Relaxed structures from a DFT study of C on Al's site in ScAl7N8 (Cm)

They can include metastable forms and reference structures, such as a clean host or a free molecule. Learned potentials proposed many of the starting structures, and made any amorphous part.

A periodic cell (Al27CN32Sc4, charge -5), relaxed in r2SCAN:
64
Lattice="-5.0116 6.3218 5.4805 5.0116 6.3218 -5.4805 -5.0257 6.3218 -5.484" pbc="T T T"
Al -0.016 11.051 -8.151
N -0.659 9.456 -7.448
Al -2.51 9.488 -7.339
Al -2.429 12.662 -7.298
N -0.536 12.696 -7.292
N -3.04 15.7 -5.586
Sc 0.037 9.392 -5.52
Al -4.95 9.465 -5.483
N -3.047 9.508 -5.497
N 2.129 9.453 -5.472
N -2.942 12.645 -5.47
Al -4.955 15.805 -5.54
Sc -5.02 12.667 -5.423
Al -2.486 7.867 -4.585
Al 2.636 7.898 -4.552
N -5.589 10.932 -4.57
Al -2.425 11.055 -4.581
N -0.547 11.152 -4.591
Al -2.427 14.229 -4.567
N -5.616 14.4 -4.577
N -5.52 8.042 -4.456
N -5.005 17.285 -4.488
N -0.717 8.061 -4.387
Al 0.039 4.801 -2.779
Al 0.032 7.847 -2.793
N 1.953 7.87 -2.765
Al -4.99 11.075 -2.77
N -3.056 11.05 -2.779
Al 0.04 11.066 -2.815
Al -5.009 14.257 -2.81
N -3.071 14.268 -2.763
N -3.083 7.903 -2.712
Al -4.961 7.957 -2.714
N 2.057 4.779 -2.639
N -3.179 4.74 -2.493
N -5.644 12.671 -2.244
N -0.587 12.639 -2.103
N -5.663 9.519 -2.011
N -0.6 6.345 -1.862
Al -7.524 9.474 -1.907
N -0.516 9.514 -1.852
Al -7.437 12.674 -1.872
Al -2.469 12.653 -1.884
N -0.485 3.137 -1.817
Al -2.395 3.185 -1.838
Al -2.48 6.324 -1.827
Al -2.433 9.488 -1.835
N -2.932 9.511 -0.055
Sc -0.218 12.642 -0.059
N -8.089 12.735 -0.121
Al -4.945 6.358 0.013
N -3.001 6.351 0.04
Sc -5.226 9.683 0.032
N -2.434 12.661 -0.039
C -4.93 11.537 0.833
Al -2.431 4.724 0.922
Al -2.465 8.007 0.906
Al -3.138 11.194 0.858
N -5.575 7.818 0.954
Al -7.976 11.106 0.953
N -6.213 11.027 1.284
N -3.086 4.734 2.704
Al -4.95 7.906 2.689
N -3.078 7.941 2.7

A periodic cell (Al27CN32Sc4, charge -4, atomic moments summing to 0.6 μB), relaxed in r2SCAN:
64
Lattice="-5.0116 6.3218 5.4805 5.0116 6.3218 -5.4805 -5.0257 6.3218 -5.484" pbc="T T T"
Al 0.005 11.045 -8.158
N -0.651 9.462 -7.443
Al -2.521 15.801 -7.38
Al -2.504 9.477 -7.336
Al -2.434 12.653 -7.312
N -0.539 12.681 -7.303
N -3.045 15.708 -5.57
Sc 0.018 9.391 -5.507
Al -4.955 9.477 -5.488
N -3.047 9.503 -5.497
N 2.112 9.459 -5.475
N -2.935 12.643 -5.482
Al -4.967 15.799 -5.524
Sc -5.014 12.673 -5.431
Al -2.488 7.867 -4.574
Al 2.629 7.91 -4.551
N -5.598 10.946 -4.576
Al -2.433 11.056 -4.576
N -0.557 11.152 -4.578
Al -2.432 14.227 -4.571
N -5.623 14.383 -4.56
N -5.526 8.05 -4.469
N -5.048 17.282 -4.487
N -0.708 8.017 -4.392
Al 0.025 7.864 -2.781
N 1.948 7.873 -2.76
N -3.066 11.049 -2.773
Al -4.997 11.078 -2.79
Al 0.039 11.073 -2.806
Al -5.009 14.245 -2.79
N -3.07 14.267 -2.765
Al 0.033 4.832 -2.725
N 2.016 4.756 -2.655
Al -4.967 7.946 -2.73
N -3.089 7.912 -2.705
N -3.142 4.739 -2.549
N -5.627 12.658 -2.18
N -0.588 12.65 -2.098
N -5.664 9.514 -2.015
N -0.62 6.355 -1.864
Al -7.435 12.663 -1.856
Al -2.472 12.656 -1.894
Al -2.414 3.178 -1.827
N -0.5 3.158 -1.836
Al -2.499 6.332 -1.821
Al -2.433 9.492 -1.831
N -0.52 9.517 -1.843
Sc -0.213 12.643 -0.056
N -8.076 12.714 -0.093
N -3.019 6.349 0.036
Al -4.961 6.352 0.012
N -2.937 9.514 -0.034
Sc -5.172 9.659 -0.031
N -2.447 12.677 -0.047
Al -2.445 4.727 0.921
N -5.572 7.843 0.937
Al -2.469 7.987 0.915
Al -7.953 11.093 0.942
Al -3.052 11.202 0.86
C -4.894 11.567 0.862
N -6.127 11.027 1.183
N -3.086 4.736 2.708
Al -4.957 7.908 2.686
N -3.08 7.931 2.711

A periodic cell (Al27CN32Sc4, charge +1), relaxed in r2SCAN:
64
Lattice="-5.0116 6.3218 5.4805 5.0116 6.3218 -5.4805 -5.0257 6.3218 -5.484" pbc="T T T"
Al 0.006 10.992 -8.19
N -0.628 9.405 -7.417
Al -2.497 15.741 -7.377
Al -2.503 9.477 -7.343
Al -2.372 12.599 -7.282
N -0.534 12.433 -7.192
N -2.972 6.312 -5.475
N -3.017 9.515 -5.483
Sc 0.001 9.506 -5.485
Al -4.931 9.574 -5.483
N -2.978 12.645 -5.47
Al -4.965 15.79 -5.464
N -2.957 15.788 -5.515
Sc -5.032 6.343 -5.368
Al 0.057 6.32 -5.441
N 2.057 6.361 -5.422
N 2.108 9.468 -5.45
Al 0.015 12.608 -5.441
Al -2.492 7.909 -4.61
N -0.619 7.816 -4.502
Al 2.565 7.944 -4.453
N -5.588 11.012 -4.511
Al -2.437 11.106 -4.531
Al -2.458 14.189 -4.53
N -5.588 14.304 -4.504
N -5.597 17.262 -4.497
N -0.567 11.142 -4.418
N -5.434 8.111 -4.225
C -4.807 8.423 -3.026
N -3.089 4.69 -2.753
Al -0.004 4.766 -2.753
N -3.423 8.087 -2.833
Al -4.925 11.113 -2.792
N 1.908 4.748 -2.719
N 1.927 7.848 -2.699
Al 0.008 7.875 -2.746
N -3.05 11.095 -2.711
Al 0.053 11.071 -2.682
Al -4.972 14.205 -2.74
N -3.061 14.229 -2.716
N -5.452 9.301 -2.165
N -0.776 6.348 -2.007
Al -2.689 6.307 -1.856
Al -2.434 3.149 -1.816
N -0.517 3.151 -1.796
Al -2.462 9.55 -1.799
N -0.553 9.454 -1.818
Al -7.455 12.626 -1.818
N -5.528 12.596 -1.804
N -0.57 12.646 -1.85
Al -2.458 12.671 -1.814
Sc -0.026 6.35 -0.082
Sc -5.029 9.413 -0.058
N -3.038 6.329 0.02
N -2.97 9.48 0.007
Al -2.45 4.745 0.941
Al -2.454 7.91 0.95
Al -7.461 11.064 0.931
N -5.57 11.114 0.94
N -5.584 7.8 1.012
Al -2.465 11.038 0.967
N -3.026 4.716 2.77
Al -4.956 7.872 2.768
N -3.055 7.868 2.761

A periodic cell (Al27CN32Sc4, charge -1), relaxed in r2SCAN:
64
Lattice="-5.0116 6.3218 5.4805 5.0116 6.3218 -5.4805 -5.0257 6.3218 -5.484" pbc="T T T"
Al 0.031 11.01 -8.179
N -0.611 9.4 -7.441
Al -2.483 9.459 -7.338
Al -2.391 12.595 -7.288
Al -2.651 15.734 -7.343
N -0.569 12.397 -7.166
N -2.953 6.319 -5.461
N -2.972 9.49 -5.472
Sc -0.032 9.527 -5.498
N 2.046 9.482 -5.456
N -3.002 15.784 -5.463
N 2.016 6.311 -5.444
Al -4.903 9.579 -5.388
N -2.94 12.637 -5.443
Al -4.965 15.821 -5.43
Sc -5.035 6.432 -5.311
N -0.506 7.787 -4.569
N -5.649 11.103 -4.569
Al -2.405 7.888 -4.517
Al 2.404 7.906 -4.465
Al -2.423 11.087 -4.507
Al -2.44 14.192 -4.514
N -5.599 14.331 -4.497
N -5.586 17.307 -4.487
N -0.562 11.159 -4.388
N -5.718 8.149 -4.29
C -5.181 8.969 -3.341
Al 0.045 4.702 -2.758
Al -4.916 11.022 -2.849
N -3.058 4.683 -2.731
N 1.941 4.71 -2.736
Al -0.099 7.842 -2.738
N 1.84 7.82 -2.681
N -2.77 7.918 -2.731
N -3.031 11.062 -2.694
Al 0.051 11.097 -2.652
Al -4.966 14.187 -2.741
N -3.047 14.214 -2.703
N -5.752 9.38 -2.165
N -0.635 6.23 -1.969
Al -2.543 6.32 -1.859
Al -2.417 3.147 -1.795
N -0.495 3.133 -1.768
Al -2.392 9.458 -1.833
N -0.465 9.493 -1.775
Al -7.444 12.614 -1.814
N -5.519 12.572 -1.844
Al -2.462 12.64 -1.805
N -0.572 12.664 -1.813
Sc -5.037 9.39 -0.163
Sc 0.024 6.381 -0.071
Al -4.989 6.289 0.032
N -3.046 6.332 0.017
N -2.966 9.474 -0.009
Al -4.948 12.592 -0.005
Al -2.486 4.762 0.934
Al -2.461 7.905 0.937
Al -2.455 11.021 0.95
Al -7.456 11.058 0.948
N -5.561 11.064 0.921
N -5.568 7.816 1.012
N -3.061 4.739 2.769
Al -4.95 7.878 2.782
N -3.048 7.86 2.762

A periodic cell (Al27CN32Sc4, charge -3), relaxed in r2SCAN:
64
Lattice="-5.0116 6.3218 5.4805 5.0116 6.3218 -5.4805 -5.0257 6.3218 -5.484" pbc="T T T"
Al 0.022 10.984 -8.171
N -0.595 9.363 -7.478
Al -2.444 9.494 -7.39
Al -2.656 15.71 -7.359
Al -2.404 12.641 -7.321
N -0.594 12.286 -7.081
N -2.848 9.636 -5.56
Al -4.802 9.664 -5.561
N -3.023 6.312 -5.471
Al 0.006 6.315 -5.47
Sc -0.164 9.529 -5.484
N 1.956 9.478 -5.493
N -3.009 15.797 -5.452
N 1.988 6.353 -5.425
Al 0.031 12.587 -5.405
N -2.943 12.675 -5.437
Al -4.97 15.846 -5.414
Sc -5.15 6.503 -5.216
N -0.635 7.8 -4.584
N -5.583 11.041 -4.553
Al -2.731 7.961 -4.474
Al -2.419 11.146 -4.496
Al -2.438 14.216 -4.522
N -5.62 14.325 -4.517
N -4.774 8.315 -4.381
N -5.623 17.287 -4.446
Al 2.345 7.979 -4.318
N -0.572 11.189 -4.314
C -5.938 8.415 -3.547
Al 0.028 4.707 -2.815
N 1.92 4.73 -2.756
Al -5.016 10.957 -2.791
Al -4.978 14.161 -2.761
N -3.078 4.691 -2.744
Al -0.364 7.855 -2.717
N -3.098 11.053 -2.686
N -3.066 14.209 -2.722
N 1.605 7.824 -2.578
N -2.526 7.929 -2.632
Al 0.056 11.134 -2.6
N -5.759 9.098 -2.248
N -0.659 6.151 -1.928
N -5.556 12.576 -1.851
Al -2.467 3.146 -1.796
N -0.53 3.153 -1.832
Al -2.535 6.284 -1.82
Al -2.39 9.514 -1.775
Al -7.478 12.628 -1.786
Al -2.494 12.652 -1.788
N -0.609 12.704 -1.8
N -0.501 9.587 -1.716
Sc -5.092 9.366 -0.28
Sc 0.033 6.374 -0.069
N -3.007 9.485 0.009
N -3.031 6.297 0.054
Al -2.451 4.674 0.948
Al -2.484 7.908 0.932
Al -2.481 11.047 0.949
Al -7.473 11.094 0.925
N -5.589 11.086 0.889
N -5.568 7.823 0.998
N -3.05 4.741 2.776
Al -4.973 7.887 2.773
N -3.067 7.876 2.761

A periodic cell (Al27CN32Sc4, charge -2, atomic moments summing to 0.6 μB), relaxed in r2SCAN:
64
Lattice="-5.0116 6.3218 5.4805 5.0116 6.3218 -5.4805 -5.0257 6.3218 -5.484" pbc="T T T"
Al 0.025 11.022 -8.183
N -0.616 9.405 -7.454
Al -2.643 15.747 -7.36
Al -2.487 9.466 -7.343
Al -2.407 12.621 -7.307
N -0.582 12.397 -7.166
N -2.957 6.335 -5.466
N 2.015 6.314 -5.456
N -2.977 9.496 -5.478
Sc -0.036 9.54 -5.511
N 2.028 9.505 -5.47
N -3.001 15.8 -5.46
N -2.931 12.645 -5.446
Al -4.957 15.838 -5.43
Sc -5.06 6.449 -5.315
Al -4.934 9.548 -5.334
N -0.486 7.794 -4.614
N -5.661 11.103 -4.57
Al -2.388 7.899 -4.539
Al 2.407 7.924 -4.465
Al -2.431 11.09 -4.51
Al -2.439 14.205 -4.521
N -5.604 14.342 -4.508
N -5.591 17.309 -4.482
N -0.571 11.166 -4.393
N -5.737 8.116 -4.308
C -5.099 8.882 -3.291
Al -4.942 10.96 -2.852
Al 0.058 4.688 -2.759
N -3.059 4.697 -2.733
N 1.949 4.712 -2.747
N 1.794 7.836 -2.687
N -2.487 7.909 -2.721
Al -0.223 7.85 -2.738
N -3.041 11.07 -2.7
Al 0.047 11.119 -2.657
Al -4.975 14.188 -2.748
N -3.058 14.227 -2.712
N -5.768 9.38 -2.129
N -0.592 6.188 -1.936
N -5.52 12.572 -1.86
N -0.496 3.131 -1.772
Al -2.415 3.154 -1.796
Al -2.492 6.303 -1.846
Al -2.373 9.489 -1.83
N -0.45 9.544 -1.758
Al -7.442 12.62 -1.819
Al -2.47 12.65 -1.816
N -0.588 12.679 -1.837
Sc -5.06 9.4 -0.178
Sc 0.039 6.373 -0.053
Al -4.999 6.299 0.026
N -3.051 6.342 0.009
N -2.968 9.482 -0.022
Al -4.943 12.593 -0.022
Al -2.489 4.768 0.932
Al -2.466 7.918 0.926
Al -2.454 11.028 0.94
Al -7.454 11.078 0.943
N -5.566 11.09 0.931
N -5.574 7.818 1.011
N -3.077 4.763 2.757
Al -4.957 7.885 2.778
N -3.051 7.868 2.754

A periodic cell (Al27CN32Sc4, atomic moments summing to 0.6 μB), relaxed in r2SCAN:
64
Lattice="-5.0116 6.3218 5.4805 5.0116 6.3218 -5.4805 -5.0257 6.3218 -5.484" pbc="T T T"
Al 0.007 10.985 -8.191
N -0.631 9.396 -7.423
Al -2.506 9.478 -7.341
Al -2.364 12.599 -7.283
N -0.537 12.395 -7.168
N -2.962 6.32 -5.468
Al -4.938 9.548 -5.461
N -3.011 9.518 -5.486
Sc -0.003 9.51 -5.487
N 2.1 9.463 -5.453
N -2.976 12.647 -5.469
Al -4.967 15.793 -5.465
N -2.971 15.79 -5.508
Al 0.055 6.323 -5.449
Sc -5.031 6.362 -5.354
N 2.045 6.356 -5.43
Al 0.017 12.602 -5.432
Al -2.492 7.92 -4.581
N -0.61 7.82 -4.505
Al 2.594 7.935 -4.45
N -5.593 11.016 -4.515
Al -2.441 11.103 -4.528
Al -2.457 14.193 -4.531
N -5.587 14.301 -4.508
N -5.598 17.262 -4.494
N -0.568 11.139 -4.405
N -5.458 8.105 -4.264
C -4.792 8.488 -3.061
N -3.088 4.69 -2.751
Al -0.009 4.767 -2.758
N -3.378 8.073 -2.823
Al -4.936 11.078 -2.78
N 1.907 4.747 -2.724
N 1.93 7.846 -2.697
Al 0.014 7.878 -2.747
N -3.051 11.096 -2.713
Al 0.056 11.071 -2.671
Al -4.972 14.197 -2.743
N -3.061 14.228 -2.716
N -5.482 9.334 -2.136
N -0.776 6.35 -2.009
Al -2.713 6.337 -1.868
Al -7.471 9.413 -1.891
Al -2.431 3.154 -1.817
N -0.516 3.157 -1.803
Al -2.467 9.53 -1.822
N -0.549 9.456 -1.815
Al -7.452 12.627 -1.813
N -5.529 12.604 -1.811
N -0.573 12.65 -1.848
Al -2.461 12.664 -1.816
Sc -0.027 6.342 -0.085
Sc -5.032 9.411 -0.079
N -3.037 6.324 0.029
N -2.964 9.477 0
Al -2.45 4.738 0.945
Al -2.456 7.911 0.945
Al -7.462 11.065 0.932
N -5.573 11.12 0.935
N -5.586 7.796 1.012
Al -2.464 11.038 0.959
N -3.027 4.717 2.777
Al -4.961 7.876 2.768
N -3.058 7.869 2.759

A periodic cell (Al27CN32Sc4, charge -5), relaxed in r2SCAN:
64
Lattice="-5.0116 6.3218 5.4805 5.0116 6.3218 -5.4805 -5.0257 6.3218 -5.484" pbc="T T T"
Al 0.013 10.85 -8.216
N -0.613 9.225 -7.544
Al -2.445 9.553 -7.366
Al -2.136 12.876 -7.27
Al -2.508 15.687 -7.32
N -0.72 11.687 -6.819
Sc -0.098 9.765 -5.617
N -2.906 6.366 -5.495
Al -4.98 9.513 -5.462
N -3.001 9.552 -5.502
N 1.989 9.577 -5.537
N -2.967 12.703 -5.442
Al -4.986 15.805 -5.446
N -3.059 15.851 -5.437
Sc -4.997 6.392 -5.305
N -0.527 7.908 -4.662
Al -2.4 7.956 -4.579
Al 2.486 7.978 -4.581
Al -2.38 14.24 -4.579
N -5.606 11.007 -4.516
Al -2.401 11.159 -4.544
N -5.583 14.269 -4.549
N -5.632 17.264 -4.474
N -0.575 11.234 -4.291
N -3.085 4.732 -2.772
Al 0.072 4.781 -2.795
N 1.938 4.766 -2.782
Al -0.105 7.916 -2.823
N 1.79 7.918 -2.823
N -2.721 7.954 -2.79
Al -4.969 10.929 -2.758
Al -4.928 14.084 -2.799
N -3.062 11.063 -2.721
N -3.035 14.219 -2.726
Al 0.077 11.103 -2.629
N -0.627 6.297 -1.995
N -5.687 9.445 -2.009
Al -2.524 6.372 -1.889
N -5.525 12.543 -1.872
Al -2.426 3.179 -1.837
N -0.509 3.229 -1.83
Al -2.414 9.475 -1.843
N -0.491 9.515 -1.771
Al -7.428 12.629 -1.833
Al -2.448 12.639 -1.825
N -0.566 12.641 -1.779
C -5.774 8.024 -1.494
Sc 0.042 6.308 -0.094
Al -5.02 6.51 -0.069
N -3.008 6.355 -0.001
Sc -5.046 9.351 -0.046
N -2.917 9.477 -0.014
N -3.052 12.639 -0.014
Al -4.978 12.662 -0.023
N -0.713 1.744 0.75
Al -2.479 4.758 0.938
Al -2.449 7.921 0.936
Al -7.443 11.109 0.914
Al -2.487 11.055 0.93
N -5.59 11.184 0.944
N -5.575 7.81 1.224
N -3.044 4.753 2.774
N -3.044 7.889 2.778
Al -4.943 7.889 2.886

A periodic cell (Al27CN32Sc4, charge -4, atomic moments summing to 0.6 μB), relaxed in r2SCAN:
64
Lattice="-5.0116 6.3218 5.4805 5.0116 6.3218 -5.4805 -5.0257 6.3218 -5.484" pbc="T T T"
Al 0.038 10.853 -8.236
N -0.627 9.252 -7.535
Al -2.47 9.533 -7.369
Al -2.17 12.849 -7.276
Al -2.581 15.727 -7.346
N -0.637 11.817 -6.912
Sc -0.092 9.739 -5.614
Al 0.031 6.341 -5.499
N -2.906 6.355 -5.493
Al -4.98 9.499 -5.453
N -2.998 9.548 -5.497
N 1.992 9.566 -5.528
N -2.948 12.705 -5.452
Al -4.989 15.795 -5.455
N -3.057 15.825 -5.453
Sc -4.996 6.384 -5.329
N -5.724 8.051 -4.693
Al -2.41 7.945 -4.566
N -0.531 7.907 -4.649
Al 2.496 7.968 -4.58
N -5.603 10.996 -4.503
Al -2.421 11.149 -4.533
Al -2.419 14.238 -4.535
N -5.57 14.261 -4.545
N -5.613 17.261 -4.488
N -0.584 11.245 -4.326
N -3.063 4.709 -2.781
Al 0.071 4.778 -2.787
N 1.946 4.773 -2.769
N -2.762 7.94 -2.777
Al -0.088 7.904 -2.82
N 1.804 7.906 -2.818
Al -4.942 14.098 -2.784
Al -4.976 10.948 -2.747
N -3.069 11.052 -2.714
N -3.046 14.217 -2.708
Al 0.059 11.112 -2.65
N -0.626 6.295 -1.991
N -5.74 9.465 -1.968
Al -2.527 6.354 -1.889
N -5.534 12.55 -1.866
Al -2.42 3.178 -1.829
N -0.505 3.219 -1.823
Al -2.4 9.463 -1.85
N -0.481 9.511 -1.791
Al -7.438 12.635 -1.83
Al -2.46 12.634 -1.816
N -0.581 12.647 -1.804
C -5.764 8.101 -1.515
Sc 0.044 6.296 -0.089
N -3.009 6.357 0.006
Al -5.012 6.469 -0.02
Sc -4.965 9.38 -0.022
N -2.886 9.477 -0.008
N -3.053 12.636 -0.007
Al -2.476 4.757 0.934
Al -2.429 7.912 0.941
Al -7.437 11.091 0.906
Al -2.464 11.063 0.939
N -5.578 11.168 0.937
N -5.591 7.835 1.184
N -3.061 4.765 2.763
N -3.056 7.885 2.766
Al -4.958 7.891 2.864

A periodic cell (Al27CN32Sc4, charge +1), relaxed in r2SCAN:
64
Lattice="-5.0116 6.3218 5.4805 5.0116 6.3218 -5.4805 -5.0257 6.3218 -5.484" pbc="T T T"
Al 0.035 11.082 -8.221
N -0.608 9.518 -7.42
Al -2.493 9.471 -7.313
Al -2.411 12.665 -7.26
N -0.502 12.665 -7.299
Sc -0.027 9.419 -5.488
Al -4.973 9.454 -5.469
N 2.028 9.491 -5.486
Al -4.972 15.878 -5.467
N -2.961 9.442 -5.439
Sc -5.042 12.665 -5.383
N -2.953 12.665 -5.45
N -2.961 15.889 -5.439
N 1.609 6.342 -5.239
C 0.227 6.342 -4.841
N -0.398 7.54 -4.506
Al -2.429 7.826 -4.54
N -5.643 7.962 -4.514
Al 2.514 7.977 -4.477
N -5.612 10.908 -4.542
Al -2.45 11.087 -4.529
N -0.564 11.144 -4.515
Al -2.45 14.244 -4.529
N -5.612 14.422 -4.542
N -5.644 17.368 -4.511
Al -5.005 11.06 -2.777
Al -5.005 14.27 -2.777
N -3.041 4.772 -2.746
N 1.964 4.766 -2.661
Al -4.977 7.926 -2.742
N -3.041 7.914 -2.747
N 1.964 7.921 -2.661
N -3.091 11.044 -2.729
Al 0.004 11.114 -2.738
N -3.091 14.287 -2.729
Al 0.087 4.801 -2.616
Al 0.087 7.887 -2.617
N -5.557 12.665 -2.097
N -0.601 6.344 -1.866
N -5.618 9.49 -1.94
Al -7.382 12.664 -1.884
Al -2.674 12.666 -1.867
N -0.753 12.664 -1.913
Al -2.451 3.189 -1.829
N -0.527 3.186 -1.847
Al -2.491 6.343 -1.81
Al -7.502 9.536 -1.832
Al -2.451 9.498 -1.83
N -0.526 9.5 -1.846
Al -4.96 6.342 0.027
N -3.01 6.344 0.03
N -2.984 9.517 -0.007
Sc -5.038 9.587 -0.009
Sc -9.983 12.664 -0.048
N -7.922 12.665 -0.044
Al -2.471 4.735 0.945
Al -2.472 7.953 0.947
Al -7.442 11.182 0.942
N -5.576 7.862 0.964
Al -2.498 11.029 1.004
N -5.41 11.467 0.975
Al -5.009 7.893 2.742
N -3.1 4.772 2.756
N -3.1 7.912 2.757

A periodic cell (Al55CN64Sc8, charge +1), relaxed in r2SCAN:
128
Lattice="-10.0372 -6.3218 -0.0035 10.0372 -6.3218 0.0035 0.0141 -6.3218 10.9645" pbc="T T T"
N -2.993 -9.47 -0.001
Al 0.039 -9.488 0.026
N 2.008 -9.501 0.015
Sc -5.055 -9.414 0.011
N -8.151 -6.322 0.004
N -2.614 -6.322 0.014
Al 5.047 -6.322 0.015
N 7.019 -6.322 0.009
Sc -5.055 -3.23 0.011
N -2.993 -3.175 -0.002
Al 0.039 -3.156 0.025
N 2.008 -3.143 0.015
C -5.54 -6.322 0.065
N -5.641 -7.514 0.776
N -5.642 -5.13 0.775
Al 2.408 -11.107 0.92
Al -2.497 -11.03 0.946
Al -7.629 -7.859 0.916
Al -2.407 -7.907 0.926
Al 2.524 -7.869 0.937
Al 7.54 -7.937 0.949
Al 2.524 -4.775 0.937
Al -2.407 -4.737 0.926
N -0.609 -10.952 0.996
N -0.525 -8.047 1.014
N 4.43 -7.832 0.966
N 4.43 -4.812 0.965
N -0.525 -4.596 1.014
N -0.609 -1.692 0.995
N 1.931 -11.05 2.741
N -8.107 -7.916 2.737
N -3.1 -7.886 2.72
Al 5.043 -7.882 2.732
Al -4.982 -7.82 2.708
Al -4.982 -4.824 2.709
N -3.099 -4.759 2.72
Al 5.043 -4.762 2.731
N -3.091 -11.078 2.754
Al -0.001 -11.038 2.752
Al 0.051 -7.929 2.754
N 1.956 -7.916 2.765
N 6.946 -7.889 2.758
Al 0.051 -4.715 2.754
N 1.956 -4.728 2.765
Al -0.001 -1.606 2.751
N -5.677 -6.322 3.515
Al 2.476 -12.644 3.64
Al -7.456 -9.483 3.64
Al -2.527 -9.481 3.636
N -0.64 -9.478 3.558
Al 2.582 -9.482 3.644
N 4.496 -9.521 3.6
Al 7.51 -9.485 3.639
N -5.542 -9.445 3.596
Al -2.431 -6.322 3.632
Al 2.513 -6.322 3.647
N 4.398 -6.322 3.551
N -0.641 -3.165 3.558
Al -2.449 -12.644 3.656
N -0.526 -12.644 3.66
N -0.518 -6.322 3.652
Sc -5.02 -12.644 5.494
N -2.956 -12.644 5.482
Al 0.02 -12.644 5.513
N 1.985 -12.644 5.492
N -7.939 -9.49 5.471
Al -4.991 -9.485 5.511
N -3.052 -9.487 5.491
Sc 0.011 -9.482 5.475
N 2.098 -9.476 5.475
Al 5.047 -9.481 5.515
N 6.985 -9.478 5.495
Sc -5.025 -6.322 5.465
N -2.958 -6.322 5.458
Al 0.029 -6.322 5.504
N 1.992 -6.322 5.504
Sc 0.012 -3.162 5.475
Al -2.471 -14.209 6.429
Al 2.562 -14.239 6.423
Al -7.482 -11.056 6.434
Al -2.471 -11.078 6.429
Al 7.567 -11.075 6.417
Al 2.562 -11.049 6.423
Al -2.47 -7.891 6.413
Al 2.555 -7.909 6.437
N -0.587 -14.143 6.46
N -0.587 -11.145 6.459
N -5.594 -10.988 6.539
N 4.444 -10.971 6.468
N -5.593 -7.994 6.464
N 4.443 -7.977 6.542
N -0.583 -7.813 6.459
N -0.583 -4.83 6.459
Al 0.056 -14.209 8.213
N 1.961 -14.223 8.228
N -8.089 -11.082 8.247
Al 0.057 -11.079 8.212
N 1.961 -11.065 8.228
Al 5.054 -11.057 8.232
N 6.959 -11.041 8.231
Al -4.983 -7.909 8.229
N -3.078 -7.925 8.227
Al 0.019 -7.89 8.22
Al 0.019 -4.754 8.22
Al -4.964 -14.274 8.31
N -3.084 -14.22 8.255
N -3.084 -11.068 8.256
Al -4.964 -11.014 8.31
N 1.948 -7.884 8.251
N -0.56 -12.644 8.958
N -0.637 -6.322 8.988
Al -2.436 -15.8 9.147
N -0.513 -15.803 9.144
Al 2.517 -15.798 9.123
Al -2.438 -12.644 9.144
N 4.495 -12.644 9.141
Al 7.515 -12.644 9.099
N -5.632 -9.46 9.058
Al -2.436 -9.488 9.147
N -0.513 -9.484 9.144
Al 2.517 -9.49 9.123
N 4.405 -9.506 9.062
Al -7.579 -12.644 9.187
Al 2.562 -12.644 9.15
N -5.584 -12.644 9.566
Sc -0.137 -12.644 10.958
N 2.032 -12.644 10.959
Sc 9.876 -12.643 10.96
